Relaxed surfaces of Zn2Ni3O8 (C2/m)

Miller indices refer to the conventional cell with roughly a = 9.8 Å, b = 5.6 Å, c = 4.9 Å, beta = 103.8°. A slab's termination, or an adsorbate's site, needn't be the most stable one. Unless it was free, the lattice is the bulk crystal's, which may come from another functional.

A (100) slab (9 Ni, 24 O and 6 Zn atoms), relaxed in r2SCAN+U:
39
Lattice="4.8016 0 0 0 5.5775 0 0 0 27.3217" pbc="T T F"
Zn 3.662 0 7.746
O 0.703 0 7.866
O 2.749 1.581 7.886
O 2.749 3.997 7.886
O 0.412 2.789 7.995
Ni 1.26 1.4 8.935
Ni 3.634 2.789 8.948
Ni 1.26 4.178 8.935
O 1.941 0 9.918
O 2.031 2.789 9.911
O 4.515 1.506 9.999
O 4.515 4.072 9.999
Zn 3.564 0 10.976
Zn 0.086 2.789 11.657
O 3.93 1.268 12.6
O 1.763 2.789 12.642
O 3.93 4.31 12.6
O 1.593 0 12.706
Ni 0 0 13.661
Ni 2.401 1.407 13.661
Ni 2.401 4.171 13.661
O 3.208 0 14.615
O 0.871 1.268 14.721
O 3.039 2.789 14.679
O 0.871 4.31 14.721
Zn 4.716 2.789 15.665
Zn 1.237 0 16.345
O 0.287 1.506 17.323
O 0.287 4.072 17.323
O 2.86 0 17.404
O 2.771 2.789 17.41
Ni 3.541 1.4 18.387
Ni 1.167 2.789 18.374
Ni 3.541 4.178 18.387
O 4.389 2.789 19.327
O 2.053 1.581 19.435
O 2.053 3.997 19.435
O 4.098 0 19.456
Zn 1.14 0 19.576

A (201) slab (24 Ni, 64 O and 16 Zn atoms), relaxed in r2SCAN+U:
104
Lattice="8.068 0 0 3.8558 10.4674 0 0 0 25.912" pbc="T T F"
Ni 4.141 10.285 7.218
O 1.804 0.646 7.317
O 2.083 5.347 7.285
O 4.807 8.694 7.277
O 3.416 5.581 7.524
O 6.194 3.712 7.894
O 8.172 8.877 7.858
O 5.105 1.098 8.197
O 7.091 6.341 8.248
O 8.347 2.878 8.311
Zn 6.424 9.473 8.308
Ni 6.735 2.016 8.377
Ni 7.717 4.577 8.404
Ni 8.726 7.256 8.449
O 10.307 8.129 8.44
Ni 9.653 9.828 8.386
O 9.415 5.487 8.545
O 7.387 0.29 8.59
Zn 4.508 4.29 8.58
Zn 4.017 7.423 8.591
Zn 1.882 1.984 8.814
O 3.603 2.905 9.565
O 2.875 0.481 9.725
O 4.836 5.87 9.684
O 5.72 8.192 9.73
Ni 4.542 1.287 9.946
Ni 6.537 6.548 10.001
O 6.222 2.046 10.256
O 7.374 4.888 10.291
O 8.252 7.241 10.302
O 9.24 10.157 10.326
O 2.671 4.985 11.006
O 4.603 10.183 11.061
O 1.59 2.36 11.166
O 3.551 7.62 11.226
Zn 7.011 0.39 11.364
Ni 3.224 3.272 11.402
Zn 8.966 5.631 11.43
Ni 2.291 0.616 11.477
Zn 6.585 3.525 11.55
Ni 4.223 5.882 11.451
Ni 5.204 8.501 11.486
Zn 8.522 8.779 11.58
O 3.906 1.552 11.685
O 5.869 6.759 11.74
O 4.78 4.17 11.775
O 6.728 9.411 11.928
O 7.375 1.891 12.644
O 8.239 4.264 12.683
O 9.305 7.111 12.728
O 10.196 9.467 12.673
Ni 0.994 2.604 12.935
Ni 2.947 7.831 12.977
O 1.813 0.969 13.239
O 2.704 3.325 13.184
O 3.77 6.172 13.229
O 4.635 8.545 13.268
O 5.281 1.025 13.984
O 7.229 6.266 14.137
O 6.14 3.677 14.172
O 8.103 8.884 14.227
Zn 3.487 1.657 14.332
Ni 6.805 1.935 14.426
Zn 5.424 6.911 14.362
Ni 9.718 9.82 14.435
Ni 7.786 4.554 14.461
Zn 3.043 4.804 14.482
Ni 8.785 7.164 14.51
Zn 4.998 10.046 14.548
O 8.458 2.816 14.686
O 10.419 8.076 14.746
O 7.406 0.253 14.851
O 9.338 5.451 14.906
O 2.769 0.279 15.586
O 3.757 3.195 15.61
O 4.635 5.548 15.621
O 5.787 8.39 15.656
Ni 5.473 3.888 15.911
Ni 7.467 9.149 15.966
O 6.29 2.243 16.182
O 7.173 4.566 16.228
O 9.134 9.955 16.187
O 8.406 7.531 16.347
Zn 10.127 8.452 17.099
Zn 7.993 3.013 17.321
Zn 7.501 6.146 17.332
O 4.623 10.146 17.322
O 2.594 4.949 17.367
Ni 2.356 0.608 17.526
O 1.702 2.307 17.472
Ni 3.283 3.18 17.463
Ni 4.293 5.859 17.508
Ni 5.274 8.42 17.535
Zn 5.586 0.963 17.604
O 3.662 7.558 17.601
O 4.918 4.095 17.664
O 6.904 9.338 17.715
O 5.816 6.724 18.018
O 3.837 1.559 18.054
O 8.594 4.855 18.388
O 7.202 1.742 18.635
O 9.926 5.089 18.627
O 10.205 9.79 18.595
Ni 7.868 0.151 18.694
